Relaxed surfaces of Ba5Nb4O15 (P-3m1)

Miller indices refer to the conventional cell with roughly a = 5.8 Å, c = 11.8 Å. A slab's termination, or an adsorbate's site, needn't be the most stable one. Unless it was free, the lattice is the bulk crystal's, which may come from another functional.

A (0001) slab (10 Ba, 8 Nb and 30 O atoms), relaxed in r2SCAN with the first 28 atoms held:
48
Lattice="5.8115 0 0 -2.9058 5.0329 0 0 0 37.7668" pbc="T T F"
Ba 0 0 12.973
O 2.906 0 12.973
O -1.453 2.516 12.973
O 1.453 2.516 12.973
Nb 2.906 1.678 14.216
O 1.479 0.854 15.241
O 4.332 0.854 15.241
O 2.906 3.325 15.241
Ba 0 3.355 15.436
Nb 0 0 16.719
O 0 1.645 17.548
O -1.481 4.21 17.548
O 1.481 4.21 17.548
Ba 2.906 1.678 18.046
Ba 0 3.355 19.72
O 1.425 0.822 20.219
O 4.387 0.822 20.219
O 2.906 3.388 20.219
Nb 0 0 21.048
Ba 2.906 1.678 22.331
O 0 1.708 22.526
O -1.427 4.179 22.526
O 1.427 4.179 22.526
Nb 0 3.355 23.551
Ba 0 0 24.794
O 2.906 0 24.794
O -1.453 2.516 24.794
O 1.453 2.516 24.794
Ba 0 3.355 8.139
O 1.416 0.817 8.381
O 4.396 0.817 8.381
O 2.906 3.398 8.381
Nb 0 0 9.202
Ba 2.906 1.678 10.444
O 0 1.726 10.691
O -1.411 4.17 10.691
O 1.411 4.17 10.691
Nb 0 3.355 11.747
Nb 2.906 1.678 26.02
O 1.495 0.863 27.076
O 4.316 0.863 27.076
O 2.906 3.307 27.076
Ba 0 3.355 27.323
Nb 0 0 28.565
O 0 1.635 29.386
O -1.49 4.215 29.386
O 1.49 4.215 29.386
Ba 2.906 1.678 29.628
